Relaxed crystal structures

Ga2Se5 (C2/m), relaxed in HSE06+D3:
{"group": "C2/m", "cell": {"a": 12.086, "b": 3.749, "c": 8.804, "beta": 125.09}, "sites": [["Ga", "4i", 0.381, 0, 0.6023], ["Se", "2a", 0, 0, 0], ["Se", "4i", 0.1793, 0, 0.6092], ["Se", "4i", 0.4084, 0, 0.1114]]}

Ga2SeS (P-3m1), relaxed in HSE06+D3:
{"group": "P-3m1", "cell": {"a": 3.644, "c": 15.463}, "sites": [["Ga", "2d", "1/3", "2/3", 0.1642], ["Ga", "2d", "1/3", "2/3", 0.3216], ["Se", "2d", "1/3", "2/3", 0.6009], ["S", "2d", "1/3", "2/3", 0.9021]]}

GaSe2 (P-1), relaxed in HSE06+D3:
{"group": "P-1", "cell": {"a": 3.822, "b": 5.049, "c": 7.774, "alpha": 100.52, "beta": 96.71, "gamma": 96.11}, "sites": [["Ga", "2i", 0.2177, 0.5042, 0.3324], ["Se", "2i", 0.1664, 0.7035, 0.0854], ["Se", "2i", 0.3132, 0.7889, 0.6317]]}

GaS2 (P-1), relaxed in HSE06+D3:
{"group": "P-1", "cell": {"a": 3.665, "b": 4.823, "c": 7.47, "alpha": 101.35, "beta": 96.91, "gamma": 95.77}, "sites": [["Ga", "2i", 0.2114, 0.4943, 0.3297], ["S", "2i", 0.1531, 0.6838, 0.0851], ["S", "2i", 0.3133, 0.7826, 0.6268]]}
